Relaxed structures from a DFT study of interstitial O at the coincidence interface of Si-terminated CoSi2(111) with N-terminated WC-type TaN(0001)

They can include metastable forms and reference structures, such as a clean host or a free molecule. Learned potentials proposed many of the starting structures, and made any amorphous part.

A periodic cell (Co35N48OSi70Ta36), relaxed in r2SCAN with the first 45 atoms held:
190
Lattice="9.3964 3.255 0 -7.5171 6.51 0 -0.7754 0.2275 25.0582" pbc="T T T"
Ta 1.243 6.477 20.294
Ta -1.62 7.061 20.345
Ta -4.402 7.584 20.32
Ta 0.317 9.251 20.282
Ta 0.34 1.654 20.4
Ta -2.516 2.176 20.389
Ta 5.021 3.206 20.403
Ta 2.19 3.766 20.399
Ta -0.641 4.386 20.411
Ta -3.502 4.877 20.402
Ta -6.312 5.417 20.385
Ta 4.037 5.917 20.4
N -1.221 1.073 21.616
N 5.325 4.849 21.649
N 1.466 8.096 21.562
N -2.223 3.815 21.657
N -5.101 4.271 21.656
N -0.349 6.086 21.668
N -5.903 7.038 21.727
N -1.121 8.677 21.718
N 3.455 2.626 21.77
N 0.604 3.313 21.799
N 2.375 5.402 21.755
N -3.159 6.54 21.75
Si 0.085 7.573 22.545
Si -4.241 7.507 22.83
Si 1.646 4.193 22.98
Si -0.588 0.895 23.198
Si -2.207 4.074 23.346
Si 5.314 4.475 23.313
Si 3.679 7.435 23.266
Co -2.213 6.383 23.612
Co -6.064 6.495 23.664
Co 6.92 2.899 23.793
Co 3.489 3.047 23.754
Co 1.75 6.306 23.801
Co -0.223 3.015 23.899
Co -4.011 3.235 24.411
Si -0.274 5.268 24.539
Si -4.089 5.486 24.519
Si 1.522 8.485 24.531
Si -2.158 1.924 24.7
Si 1.625 2.029 24.684
Si 3.479 5.184 24.723
Si -2.314 8.387 24.719
Si -1.388 6.013 0.98
Si 2.337 6.032 1.029
Si -5.217 6.053 0.986
Si 0.404 9.24 1.044
Si 0.464 2.761 1.106
Si 4.199 2.775 1.09
Si 6.055 5.906 1.45
Co -3.298 4.894 1.683
Co 0.453 4.94 1.775
Co 2.319 8.206 1.755
Co -1.415 1.62 1.895
Co 2.341 1.656 1.861
Co 4.148 4.899 1.932
Co -1.468 8.146 1.863
Si 0.471 0.572 2.639
Si -1.401 3.842 2.614
Si -3.329 7.043 2.608
Si 0.45 7.099 2.56
Si 4.167 7.128 2.606
Si 2.28 3.817 2.657
Si 6.066 3.769 2.697
Si -3.313 4.889 4.066
Si 0.44 4.893 4.104
Si 2.329 8.183 4.096
Si -1.459 1.612 4.189
Si 2.302 1.644 4.155
Si 4.165 4.889 4.207
Si -1.467 8.158 4.157
Co 0.458 7.084 4.824
Co -1.439 3.782 4.898
Co -3.355 7.05 4.888
Co 4.211 7.094 4.884
Co 0.435 0.568 4.95
Co 2.286 3.791 4.96
Co 6.034 3.809 4.983
Si -1.427 5.989 5.522
Si 2.319 6 5.618
Si 4.167 2.71 5.73
Si -5.227 5.981 5.712
Si 6.061 5.979 5.714
Si 0.422 9.234 5.655
Si 0.429 2.712 5.758
Si 0.464 7.104 7.098
Si 0.397 0.559 7.232
Si -1.435 3.729 7.168
Si 2.313 3.763 7.233
Si 4.166 7.044 7.156
Si -3.382 7.097 7.151
Si 6.017 3.802 7.263
Co -1.425 6.001 7.754
Co 2.324 5.984 7.903
Co 0.402 9.231 7.955
Co 4.137 2.672 8.121
Co -5.27 5.949 8.088
Co 6.033 5.994 8.094
Co 0.417 2.711 8.199
Si -3.263 4.959 8.317
Si 0.424 4.955 8.441
Si -1.434 8.058 8.716
Si -1.499 1.582 8.822
Si 4.117 4.881 8.802
Si 2.215 8.078 8.791
Si 2.25 1.58 8.851
Si -1.454 5.744 10.026
Si 2.218 5.862 10.161
Si 0.33 9.121 10.166
Si 4.155 2.141 10.276
Si 5.991 5.73 10.345
Si -5.477 5.928 10.338
Co -3.471 4.707 10.423
Si 0.424 2.238 10.476
Co 0.406 4.429 10.56
Co -1.282 7.781 11.069
Co -1.55 1.366 11.154
O 4.755 3.35 11.2
Co 1.898 7.888 11.196
Co 3.969 5.109 11.292
Co 2.355 1.356 11.458
Si -1.681 3.701 11.573
Si -3.236 6.566 11.591
Si 4.153 7.223 11.648
Si 0.263 6.29 11.7
Si 6.111 3.675 12.138
Si 1.926 3.783 12.235
Si -7.463 6.609 12.268
N -1.259 8.742 13.12
N -1.236 1.041 13.152
N 3.212 2.739 13.212
N -2.134 3.802 13.245
N 5.337 4.809 13.211
N 2.474 5.274 13.224
N -6.054 7.088 13.175
N 1.616 8.247 13.162
N -5.018 4.321 13.296
N -0.283 5.989 13.291
N -3.15 6.482 13.28
N 0.652 3.3 13.379
Ta -2.516 2.168 14.532
Ta 4.93 3.218 14.547
Ta -3.449 4.869 14.54
Ta 4.063 5.92 14.527
Ta 1.284 6.544 14.513
Ta -1.579 7.088 14.514
Ta -4.444 7.599 14.511
Ta 0.286 9.215 14.536
Ta 0.284 1.669 14.594
Ta -0.631 4.369 14.572
Ta -6.25 5.42 14.566
Ta 2.163 3.794 14.715
N -1.279 1.092 16.028
N -2.207 3.794 16.025
N -5.022 4.32 16.019
N 5.304 4.869 16.02
N -0.319 5.988 16.009
N -3.149 6.509 15.996
N -5.973 7.061 16.032
N 1.56 8.143 16.008
N -1.28 8.683 16.005
N 3.423 2.688 16.062
N 0.594 3.261 16.098
N 2.506 5.443 16.055
Ta 1.237 6.514 17.437
Ta -1.588 7.051 17.434
Ta 0.294 9.227 17.431
Ta 0.29 1.63 17.484
Ta -2.526 2.173 17.465
Ta 4.996 3.251 17.465
Ta 2.176 3.796 17.511
Ta -0.655 4.347 17.482
Ta -3.465 4.875 17.461
Ta -6.278 5.421 17.455
Ta 4.062 5.963 17.472
Ta -4.404 7.582 17.45
N 1.552 8.135 18.846
N -1.261 1.105 18.887
N 3.442 2.704 18.907
N 0.606 3.269 18.93
N -2.216 3.809 18.922
N -5.042 4.329 18.912
N 5.312 4.866 18.916
N 2.495 5.411 18.896
N -0.342 5.978 18.872
N -3.156 6.495 18.882
N -5.977 7.044 18.899
N -1.269 8.675 18.868

A periodic cell (Co35N48OSi70Ta36), relaxed in r2SCAN with the first 45 atoms held:
190
Lattice="9.3964 3.255 0 -7.5171 6.51 0 -0.7754 0.2275 25.0582" pbc="T T T"
Ta 1.243 6.477 20.294
Ta -1.62 7.061 20.345
Ta -4.402 7.584 20.32
Ta 0.317 9.251 20.282
Ta 0.34 1.654 20.4
Ta -2.516 2.176 20.389
Ta 5.021 3.206 20.403
Ta 2.19 3.766 20.399
Ta -0.641 4.386 20.411
Ta -3.502 4.877 20.402
Ta -6.312 5.417 20.385
Ta 4.037 5.917 20.4
N -1.221 1.073 21.616
N 5.325 4.849 21.649
N 1.466 8.096 21.562
N -2.223 3.815 21.657
N -5.101 4.271 21.656
N -0.349 6.086 21.668
N -5.903 7.038 21.727
N -1.121 8.677 21.718
N 3.455 2.626 21.77
N 0.604 3.313 21.799
N 2.375 5.402 21.755
N -3.159 6.54 21.75
Si 0.085 7.573 22.545
Si -4.241 7.507 22.83
Si 1.646 4.193 22.98
Si -0.588 0.895 23.198
Si -2.207 4.074 23.346
Si 5.314 4.475 23.313
Si 3.679 7.435 23.266
Co -2.213 6.383 23.612
Co -6.064 6.495 23.664
Co 6.92 2.899 23.793
Co 3.489 3.047 23.754
Co 1.75 6.306 23.801
Co -0.223 3.015 23.899
Co -4.011 3.235 24.411
Si -0.274 5.268 24.539
Si -4.089 5.486 24.519
Si 1.522 8.485 24.531
Si -2.158 1.924 24.7
Si 1.625 2.029 24.684
Si 3.479 5.184 24.723
Si -2.314 8.387 24.719
Si -1.42 6.029 0.985
Si 2.304 6.046 1.028
Si -5.248 6.066 0.984
Si 0.369 9.256 1.047
Si 0.432 2.779 1.105
Si 4.168 2.787 1.092
Si 5.993 5.93 1.453
Co -3.34 4.918 1.69
Co 0.412 4.958 1.778
Co 2.28 8.223 1.755
Co -1.467 1.647 1.888
Co 2.301 1.669 1.864
Co 4.101 4.909 1.937
Co -1.506 8.165 1.87
Si 0.416 0.594 2.632
Si -1.454 3.866 2.613
Si -3.373 7.069 2.619
Si 0.41 7.117 2.566
Si 4.116 7.145 2.611
Si 2.229 3.834 2.662
Si 6.015 3.791 2.707
Si -3.401 4.927 4.072
Si 0.357 4.922 4.107
Si 2.25 8.21 4.097
Si -1.551 1.648 4.189
Si 2.219 1.677 4.16
Si 4.076 4.909 4.212
Si -1.543 8.194 4.167
Co 0.379 7.116 4.834
Co 0.337 0.603 4.942
Co -1.541 3.819 4.892
Co -3.436 7.096 4.906
Co 4.127 7.114 4.885
Co 2.189 3.82 4.963
Co 5.945 3.842 5.004
Si -1.511 6.019 5.512
Si 2.232 6.026 5.634
Si -5.322 6.013 5.68
Si 5.966 6.01 5.743
Si 0.334 9.271 5.669
Si 0.316 2.75 5.755
Si 4.067 2.758 5.751
Si 0.349 7.15 7.104
Si 0.26 0.62 7.242
Si -1.586 3.805 7.16
Si 2.168 3.804 7.235
Si 4.05 7.072 7.161
Si -3.556 7.182 7.183
Si 5.883 3.858 7.29
Co -1.587 6.1 7.734
Co 2.22 6.003 7.931
Co -5.42 5.983 8.007
Co 0.271 9.264 7.979
Co 0.248 2.791 8.162
Co 3.98 2.762 8.161
Co 5.914 6.043 8.154
Si -3.42 5.027 8.317
Si 0.265 5.041 8.397
Si -1.609 8.158 8.726
Si 2.09 8.111 8.777
Si -1.632 1.601 8.857
Si 2.107 1.586 8.883
Si 4.013 4.913 8.878
Si -1.673 5.92 10.027
Si 2.061 5.907 10.189
Si 0.211 9.119 10.219
Si -5.591 5.842 10.27
Si 0.202 2.373 10.422
Si 3.962 2.468 10.384
Co -3.557 4.703 10.418
Si 5.843 5.696 10.414
Co 0.129 4.591 10.505
Co -1.637 8.043 11.074
Co -1.668 1.382 11.212
Co 1.883 7.925 11.17
Co 2.041 1.242 11.261
O 2.825 3.27 11.352
Co 3.91 5.035 11.433
Si -1.798 3.75 11.541
Si 0.037 6.539 11.627
Si -3.453 6.648 11.594
Si 4.12 7.178 11.645
Si 5.904 3.604 12.009
Si 1.548 4.111 12.095
Si -7.423 6.655 12.217
N -1.178 1.046 13.149
N 1.621 8.257 13.134
N -1.278 8.741 13.147
N -2.128 3.814 13.236
N 5.28 4.753 13.194
N 2.448 5.265 13.165
N -0.276 6.026 13.249
N -6.015 7.088 13.193
N 0.701 3.279 13.343
N -5.022 4.317 13.285
N -3.156 6.473 13.275
N 3.451 2.67 13.521
Ta -2.492 2.164 14.492
Ta -3.43 4.851 14.532
Ta -6.25 5.408 14.549
Ta 4.077 5.917 14.522
Ta 1.292 6.535 14.498
Ta -1.563 7.064 14.514
Ta 0.312 9.211 14.509
Ta 0.311 1.666 14.584
Ta 4.993 3.221 14.62
Ta -0.606 4.359 14.552
Ta -4.418 7.574 14.55
Ta 2.228 3.769 14.677
N -1.264 1.091 16.009
N -2.189 3.785 16.005
N -5.012 4.316 16.008
N 5.327 4.879 16.031
N 2.52 5.43 16.039
N -0.303 5.978 15.996
N -3.135 6.495 16.01
N -5.966 7.052 16.042
N 1.571 8.136 15.998
N -1.25 8.665 16.025
N 3.448 2.693 16.12
N 0.619 3.261 16.078
Ta 1.249 6.507 17.429
Ta -1.574 7.043 17.437
Ta 0.31 9.223 17.427
Ta 0.302 1.629 17.476
Ta -2.511 2.172 17.457
Ta 5.014 3.25 17.49
Ta 2.186 3.794 17.508
Ta -0.64 4.341 17.47
Ta -3.454 4.868 17.459
Ta -6.27 5.415 17.452
Ta 4.072 5.96 17.467
Ta -4.394 7.577 17.468
N 1.558 8.132 18.845
N -1.253 1.104 18.883
N 3.447 2.704 18.915
N 0.612 3.268 18.926
N -2.208 3.807 18.918
N -5.037 4.327 18.91
N 5.321 4.87 18.919
N 2.5 5.41 18.895
N -0.334 5.973 18.87
N -3.149 6.489 18.885
N -5.974 7.04 18.9
N -1.256 8.669 18.872

A periodic cell (Co35N48OSi70Ta36), relaxed in r2SCAN with the first 45 atoms held:
190
Lattice="9.3964 3.255 0 -7.5171 6.51 0 -0.7754 0.2275 25.0582" pbc="T T T"
Ta 1.243 6.477 20.294
Ta -1.62 7.061 20.345
Ta -4.402 7.584 20.32
Ta 0.317 9.251 20.282
Ta 0.34 1.654 20.4
Ta -2.516 2.176 20.389
Ta 5.021 3.206 20.403
Ta 2.19 3.766 20.399
Ta -0.641 4.386 20.411
Ta -3.502 4.877 20.402
Ta -6.312 5.417 20.385
Ta 4.037 5.917 20.4
N -1.221 1.073 21.616
N 5.325 4.849 21.649
N 1.466 8.096 21.562
N -2.223 3.815 21.657
N -5.101 4.271 21.656
N -0.349 6.086 21.668
N -5.903 7.038 21.727
N -1.121 8.677 21.718
N 3.455 2.626 21.77
N 0.604 3.313 21.799
N 2.375 5.402 21.755
N -3.159 6.54 21.75
Si 0.085 7.573 22.545
Si -4.241 7.507 22.83
Si 1.646 4.193 22.98
Si -0.588 0.895 23.198
Si -2.207 4.074 23.346
Si 5.314 4.475 23.313
Si 3.679 7.435 23.266
Co -2.213 6.383 23.612
Co -6.064 6.495 23.664
Co 6.92 2.899 23.793
Co 3.489 3.047 23.754
Co 1.75 6.306 23.801
Co -0.223 3.015 23.899
Co -4.011 3.235 24.411
Si -0.274 5.268 24.539
Si -4.089 5.486 24.519
Si 1.522 8.485 24.531
Si -2.158 1.924 24.7
Si 1.625 2.029 24.684
Si 3.479 5.184 24.723
Si -2.314 8.387 24.719
Si -1.404 6.026 0.981
Si 2.319 6.045 1.027
Si -5.234 6.064 0.983
Si 0.388 9.255 1.043
Si 0.448 2.777 1.103
Si 4.184 2.785 1.09
Si 6.025 5.928 1.451
Co -3.321 4.913 1.684
Co 0.431 4.957 1.775
Co 2.297 8.221 1.752
Co -1.441 1.644 1.885
Co 2.321 1.669 1.857
Co 4.127 4.911 1.926
Co -1.483 8.162 1.863
Si 0.443 0.591 2.624
Si 2.254 3.835 2.646
Si -1.429 3.864 2.609
Si -3.348 7.065 2.602
Si 0.43 7.114 2.567
Si 4.14 7.143 2.6
Si 6.044 3.788 2.69
Si 2.264 1.678 4.149
Si -3.363 4.928 4.061
Si 0.396 4.923 4.102
Si 2.288 8.208 4.09
Si -1.504 1.651 4.178
Si 4.123 4.916 4.195
Si -1.497 8.188 4.155
Co 0.422 7.111 4.838
Co 0.389 0.602 4.933
Co -1.501 3.825 4.887
Co 2.244 3.826 4.941
Co -3.388 7.097 4.882
Co 4.164 7.114 4.873
Co 5.992 3.843 4.975
Si -1.473 6.021 5.528
Si 2.277 6.025 5.634
Si 0.377 9.27 5.645
Si 0.369 2.759 5.721
Si 4.123 2.753 5.727
Si -5.265 6.011 5.663
Si 6.011 6.011 5.715
Si -3.43 7.145 7.144
Si 0.405 7.15 7.107
Si 4.118 7.072 7.14
Si 0.334 0.608 7.214
Si -1.525 3.798 7.153
Si 2.254 3.84 7.197
Si 5.96 3.84 7.246
Co -1.51 6.078 7.769
Co 2.292 6.007 7.945
Co 0.349 9.284 7.949
Co -5.312 5.971 7.995
Co 4.07 2.744 8.137
Co 0.336 2.799 8.117
Co 5.959 6.007 8.12
Si -3.331 4.982 8.347
Si 0.346 5.031 8.409
Si 2.211 1.635 8.601
Si 2.157 8.119 8.742
Si -1.516 8.156 8.732
Si -1.565 1.632 8.809
Si 4.076 4.905 8.867
Si -1.564 5.906 10.037
Si 2.176 5.865 10.219
Si 0.313 9.213 10.163
Si -5.625 5.899 10.255
O 1.722 1.226 10.354
Si 0.254 2.344 10.36
Si 4.27 2.77 10.392
Si 5.911 5.792 10.398
Co 0.245 4.532 10.52
Co -3.611 4.893 10.478
Co -1.399 8.039 11.069
Co 1.942 7.964 11.126
Co -1.554 1.443 11.194
Co 3.996 4.945 11.448
Si -1.78 3.817 11.556
Si -3.251 6.761 11.637
Si 4.099 7.185 11.644
Si 0.148 6.46 11.666
Co 2.781 1.998 11.817
Si 6.016 3.657 12.014
Si 1.638 4.04 12.125
Si -7.502 6.594 12.34
N -1.273 8.752 13.12
N -1.226 1.062 13.181
N -2.134 3.82 13.245
N 5.285 4.763 13.175
N 2.454 5.256 13.184
N -6.056 7.089 13.183
N 1.606 8.237 13.151
N -5.033 4.306 13.285
N -0.282 6.016 13.272
N -3.126 6.462 13.303
N 3.409 2.672 13.378
N 0.659 3.29 13.364
Ta -2.508 2.163 14.514
Ta -3.451 4.848 14.54
Ta 4.067 5.907 14.522
Ta 1.284 6.538 14.519
Ta -1.565 7.075 14.529
Ta 0.287 9.214 14.538
Ta 0.298 1.671 14.596
Ta 4.973 3.216 14.584
Ta -0.618 4.369 14.571
Ta -6.251 5.41 14.565
Ta -4.427 7.557 14.556
Ta 2.201 3.773 14.684
N -1.273 1.094 16.024
N -2.201 3.787 16.018
N -5.02 4.31 16.017
N 5.314 4.873 16.025
N 2.511 5.427 16.043
N -0.31 5.981 16.011
N -3.143 6.496 16.014
N -5.974 7.051 16.044
N 1.564 8.136 16.011
N -1.262 8.674 16.024
N 3.439 2.68 16.075
N 0.61 3.263 16.086
Ta 1.245 6.506 17.436
Ta -1.581 7.045 17.441
Ta 0.303 9.224 17.435
Ta 0.296 1.629 17.483
Ta -2.52 2.172 17.463
Ta 5.005 3.248 17.476
Ta 2.183 3.791 17.504
Ta -0.647 4.342 17.478
Ta -3.461 4.868 17.463
Ta -6.274 5.414 17.457
Ta 4.066 5.957 17.469
Ta -4.4 7.577 17.463
N 1.555 8.132 18.847
N -1.257 1.104 18.886
N 3.445 2.703 18.91
N 0.61 3.269 18.927
N -2.212 3.807 18.921
N -5.04 4.325 18.912
N 5.316 4.866 18.917
N 2.496 5.407 18.895
N -0.338 5.974 18.873
N -3.153 6.491 18.885
N -5.976 7.04 18.9
N -1.263 8.672 18.872

A periodic cell (Co35N48OSi70Ta36), relaxed in r2SCAN with the first 45 atoms held:
190
Lattice="9.3964 3.255 0 -7.5171 6.51 0 -0.7754 0.2275 25.0582" pbc="T T T"
Ta 1.243 6.477 20.294
Ta -1.62 7.061 20.345
Ta -4.402 7.584 20.32
Ta 0.317 9.251 20.282
Ta 0.34 1.654 20.4
Ta -2.516 2.176 20.389
Ta 5.021 3.206 20.403
Ta 2.19 3.766 20.399
Ta -0.641 4.386 20.411
Ta -3.502 4.877 20.402
Ta -6.312 5.417 20.385
Ta 4.037 5.917 20.4
N -1.221 1.073 21.616
N 5.325 4.849 21.649
N 1.466 8.096 21.562
N -2.223 3.815 21.657
N -5.101 4.271 21.656
N -0.349 6.086 21.668
N -5.903 7.038 21.727
N -1.121 8.677 21.718
N 3.455 2.626 21.77
N 0.604 3.313 21.799
N 2.375 5.402 21.755
N -3.159 6.54 21.75
Si 0.085 7.573 22.545
Si -4.241 7.507 22.83
Si 1.646 4.193 22.98
Si -0.588 0.895 23.198
Si -2.207 4.074 23.346
Si 5.314 4.475 23.313
Si 3.679 7.435 23.266
Co -2.213 6.383 23.612
Co -6.064 6.495 23.664
Co 6.92 2.899 23.793
Co 3.489 3.047 23.754
Co 1.75 6.306 23.801
Co -0.223 3.015 23.899
Co -4.011 3.235 24.411
Si -0.274 5.268 24.539
Si -4.089 5.486 24.519
Si 1.522 8.485 24.531
Si -2.158 1.924 24.7
Si 1.625 2.029 24.684
Si 3.479 5.184 24.723
Si -2.314 8.387 24.719
Si -1.396 6.036 0.982
Si -5.222 6.076 0.986
Si 2.33 6.058 1.027
Si 0.398 9.267 1.043
Si 0.459 2.792 1.101
Si 4.195 2.8 1.087
Si 6.039 5.949 1.454
Co -3.309 4.932 1.696
Co 0.443 4.969 1.774
Co 2.312 8.235 1.755
Co -1.43 1.66 1.883
Co 2.337 1.688 1.856
Co 4.141 4.929 1.929
Co -1.471 8.178 1.863
Si 0.462 0.612 2.614
Si -1.413 3.88 2.619
Si -3.335 7.088 2.607
Si 0.446 7.13 2.559
Si 4.156 7.162 2.616
Si 6.057 3.808 2.687
Si 2.272 3.855 2.651
Si 2.295 1.712 4.149
Si 0.426 4.949 4.1
Si -3.326 4.953 4.074
Si 2.322 8.243 4.094
Si -1.48 1.689 4.171
Si 4.148 4.961 4.202
Si -1.472 8.224 4.154
Co 0.452 7.136 4.823
Co 0.413 0.653 4.911
Co -1.457 3.848 4.906
Co -3.356 7.126 4.888
Co 4.202 7.16 4.899
Co 2.27 3.862 4.952
Co 6.021 3.889 4.971
Si -1.44 6.051 5.514
Si 2.31 6.062 5.633
Si 0.417 9.302 5.598
Si -3.351 2.802 5.738
Si 4.155 2.796 5.721
Si -5.247 6.067 5.675
Si 0.411 2.793 5.762
Si 0.449 7.187 7.091
Si 0.352 0.684 7.201
Si -1.464 3.838 7.177
Si 2.3 3.863 7.221
Si 5.981 3.941 7.246
Si -3.423 7.21 7.152
Si 4.155 7.153 7.174
Co -1.473 6.107 7.746
Co 2.331 6.058 7.934
Co 0.342 9.338 7.871
Co -5.343 6.107 8.011
Co 4.136 2.814 8.1
Co -3.361 2.845 8.159
Co 0.403 2.81 8.221
Si -3.361 5.079 8.358
Si 0.4 5.054 8.42
Si -1.513 8.177 8.694
Si 2.16 8.175 8.697
Si -1.48 1.664 8.81
Si 2.305 1.743 8.88
Si 4.127 4.964 8.876
Si -1.431 5.895 9.988
Si 0.266 9.229 10.043
Si 2.195 5.881 10.217
Si -4.98 6.175 10.175
Si 4.265 2.73 10.384
Si 6.062 5.704 10.388
Si 0.488 2.277 10.505
Co 0.359 4.483 10.526
Co -3.25 4.686 10.463
Co -1.313 7.987 11.045
Co 1.556 7.911 11.146
Co -1.461 1.335 11.203
O -6.043 5.298 11.177
Co 4.078 5.055 11.346
Co 2.609 1.658 11.44
Si -1.569 3.684 11.621
Si -3.108 6.666 11.612
Si 0.142 6.315 11.716
Si 4.404 7.261 11.666
Si 5.998 3.635 11.991
Si 1.851 3.831 12.184
Si -7.478 6.586 12.38
N -1.286 8.747 13.108
N -1.224 1.049 13.195
N 3.253 2.68 13.207
N 5.301 4.781 13.152
N 2.463 5.254 13.197
N -6.051 7.075 13.195
N 1.575 8.243 13.165
N -2.11 3.781 13.266
N -5.003 4.295 13.325
N -0.312 5.978 13.314
N -3.134 6.458 13.296
N 0.654 3.277 13.379
Ta -2.518 2.145 14.52
Ta 4.929 3.201 14.526
Ta 4.066 5.893 14.525
Ta 1.283 6.527 14.515
Ta -1.584 7.073 14.534
Ta -4.441 7.571 14.515
Ta 0.268 9.206 14.547
Ta 0.296 1.655 14.609
Ta -0.618 4.354 14.592
Ta -3.44 4.844 14.557
Ta -6.252 5.393 14.57
Ta 2.18 3.773 14.693
N -1.282 1.083 16.031
N -2.202 3.776 16.032
N -5.018 4.304 16.022
N 5.303 4.858 16.015
N 2.505 5.425 16.046
N -0.316 5.976 16.018
N -3.148 6.493 16.008
N -5.974 7.043 16.037
N 1.558 8.129 16.011
N -1.284 8.674 16.012
N 3.428 2.673 16.056
N 0.605 3.251 16.098
Ta 1.24 6.504 17.438
Ta -1.587 7.043 17.441
Ta 0.294 9.218 17.434
Ta 0.292 1.621 17.487
Ta -2.527 2.164 17.465
Ta 4.996 3.243 17.462
Ta 2.179 3.787 17.506
Ta -0.651 4.337 17.487
Ta -3.464 4.865 17.467
Ta -6.277 5.41 17.458
Ta 4.062 5.953 17.47
Ta -4.403 7.573 17.452
N 1.552 8.13 18.848
N -1.261 1.101 18.887
N 3.443 2.7 18.906
N 0.609 3.264 18.931
N -2.215 3.803 18.923
N -5.042 4.323 18.913
N 5.312 4.861 18.915
N 2.495 5.405 18.896
N -0.34 5.973 18.875
N -3.156 6.491 18.885
N -5.976 7.038 18.9
N -1.269 8.671 18.869

A periodic cell (Co35N48OSi70Ta36), relaxed in r2SCAN with the first 45 atoms held:
190
Lattice="9.3964 3.255 0 -7.5171 6.51 0 -0.7754 0.2275 25.0582" pbc="T T T"
Ta 1.243 6.477 20.294
Ta -1.62 7.061 20.345
Ta -4.402 7.584 20.32
Ta 0.317 9.251 20.282
Ta 0.34 1.654 20.4
Ta -2.516 2.176 20.389
Ta 5.021 3.206 20.403
Ta 2.19 3.766 20.399
Ta -0.641 4.386 20.411
Ta -3.502 4.877 20.402
Ta -6.312 5.417 20.385
Ta 4.037 5.917 20.4
N -1.221 1.073 21.616
N 5.325 4.849 21.649
N 1.466 8.096 21.562
N -2.223 3.815 21.657
N -5.101 4.271 21.656
N -0.349 6.086 21.668
N -5.903 7.038 21.727
N -1.121 8.677 21.718
N 3.455 2.626 21.77
N 0.604 3.313 21.799
N 2.375 5.402 21.755
N -3.159 6.54 21.75
Si 0.085 7.573 22.545
Si -4.241 7.507 22.83
Si 1.646 4.193 22.98
Si -0.588 0.895 23.198
Si -2.207 4.074 23.346
Si 5.314 4.475 23.313
Si 3.679 7.435 23.266
Co -2.213 6.383 23.612
Co -6.064 6.495 23.664
Co 6.92 2.899 23.793
Co 3.489 3.047 23.754
Co 1.75 6.306 23.801
Co -0.223 3.015 23.899
Co -4.011 3.235 24.411
Si -0.274 5.268 24.539
Si -4.089 5.486 24.519
Si 1.522 8.485 24.531
Si -2.158 1.924 24.7
Si 1.625 2.029 24.684
Si 3.479 5.184 24.723
Si -2.314 8.387 24.719
Si -1.391 6.041 0.981
Si -5.218 6.081 0.987
Si 2.337 6.067 1.029
Si 0.404 9.271 1.045
Si 0.466 2.798 1.101
Si 4.199 2.804 1.089
Si 6.058 5.954 1.457
Co -3.301 4.935 1.695
Co 0.45 4.981 1.775
Co 2.316 8.243 1.762
Co -1.41 1.662 1.889
Co 2.34 1.691 1.861
Co 4.154 4.939 1.926
Co -1.467 8.181 1.864
Si -1.401 3.886 2.619
Si 2.279 3.865 2.64
Si -3.328 7.092 2.61
Si 0.45 7.141 2.574
Si 4.165 7.171 2.619
Si 0.472 0.618 2.651
Si 6.074 3.814 2.681
Si -3.317 4.963 4.072
Si 0.435 4.974 4.102
Si 2.325 8.26 4.105
Si -1.437 1.694 4.182
Si 2.299 1.721 4.155
Si 4.17 4.984 4.201
Si -1.458 8.236 4.158
Co 0.459 7.166 4.845
Co -1.443 3.862 4.903
Co 2.279 3.881 4.934
Co -3.353 7.13 4.891
Co 4.204 7.189 4.901
Co 0.443 0.645 4.976
Co 6.06 3.907 4.955
Si -1.426 6.063 5.521
Si 2.318 6.08 5.636
Si -3.341 2.82 5.718
Si 4.18 2.815 5.656
Si -5.223 6.075 5.74
Si 0.428 9.328 5.682
Si 0.429 2.798 5.753
Si -3.369 7.23 7.141
Si 0.471 7.217 7.122
Si -1.439 3.836 7.174
Si 2.297 3.893 7.194
Si 6.08 3.948 7.223
Si 4.143 7.188 7.168
Si 0.41 0.66 7.278
Co -1.434 6.135 7.754
Co 2.329 6.091 7.934
Co 4.195 2.865 7.978
Co 0.412 9.335 8.005
Co -3.402 2.87 8.106
Co 0.418 2.832 8.186
Co -5.25 6.079 8.169
Si -3.255 5.074 8.307
Si 0.416 5.086 8.442
Si -1.473 8.207 8.695
Si -1.539 1.714 8.821
Si 2.423 1.731 8.787
Si 4.106 5.01 8.764
Si 2.211 8.182 8.817
Si -1.634 5.973 10.042
Si 4.341 2.952 10.168
Si 2.141 5.901 10.217
Si 0.25 9.114 10.242
Si 0.974 2.619 10.385
Co -3.596 4.777 10.393
Si 5.876 5.763 10.382
Si -5.513 5.968 10.402
Co 0.159 4.643 10.549
O 0.214 1.349 11.085
Co -1.698 1.489 11.133
Co -1.626 8.085 11.058
Co 1.971 7.976 11.176
Co 3.929 4.908 11.413
Co 2.941 2.198 11.544
Si -1.812 3.847 11.55
Si -3.412 6.686 11.624
Si 4.109 7.144 11.644
Si 0.09 6.597 11.65
Si 6.032 3.662 12.034
Si 1.636 4.067 12.144
Si -7.394 6.646 12.295
N -1.217 1.006 13.144
N -1.305 8.737 13.114
N -2.151 3.814 13.243
N 5.261 4.743 13.168
N 2.444 5.263 13.2
N -0.29 6.04 13.249
N 1.61 8.229 13.172
N 3.365 2.657 13.338
N -5.037 4.277 13.293
N -3.172 6.438 13.293
N -6.058 7.005 13.315
N 0.654 3.276 13.361
Ta -2.51 2.144 14.498
Ta -3.458 4.83 14.547
Ta 4.064 5.887 14.528
Ta 1.272 6.523 14.519
Ta -1.59 7.06 14.515
Ta -4.442 7.558 14.536
Ta 0.277 9.196 14.52
Ta 0.289 1.666 14.599
Ta 4.951 3.203 14.576
Ta -0.631 4.365 14.558
Ta -6.258 5.38 14.591
Ta 2.189 3.767 14.685
N -1.281 1.081 16.017
N -2.204 3.774 16.011
N -5.022 4.296 16.028
N 5.313 4.86 16.021
N 2.505 5.419 16.047
N -0.322 5.973 16.006
N -3.154 6.486 16.012
N 1.552 8.125 16.013
N -1.274 8.662 16.014
N 3.43 2.672 16.072
N 0.6 3.256 16.084
N -5.984 7.043 16.052
Ta 1.237 6.499 17.437
Ta -1.588 7.038 17.436
Ta 0.295 9.216 17.43
Ta 0.289 1.623 17.483
Ta -2.524 2.164 17.458
Ta 4.999 3.241 17.471
Ta 2.177 3.784 17.503
Ta -0.652 4.336 17.475
Ta -3.465 4.861 17.464
Ta -6.28 5.407 17.463
Ta 4.062 5.948 17.471
Ta -4.405 7.571 17.46
N 1.549 8.128 18.848
N -1.261 1.1 18.884
N 3.442 2.7 18.908
N 0.607 3.265 18.927
N -2.215 3.802 18.92
N -5.042 4.32 18.913
N 5.314 4.861 18.916
N 2.493 5.403 18.895
N -0.341 5.97 18.872
N -3.156 6.487 18.884
N -5.979 7.038 18.901
N -1.266 8.668 18.869
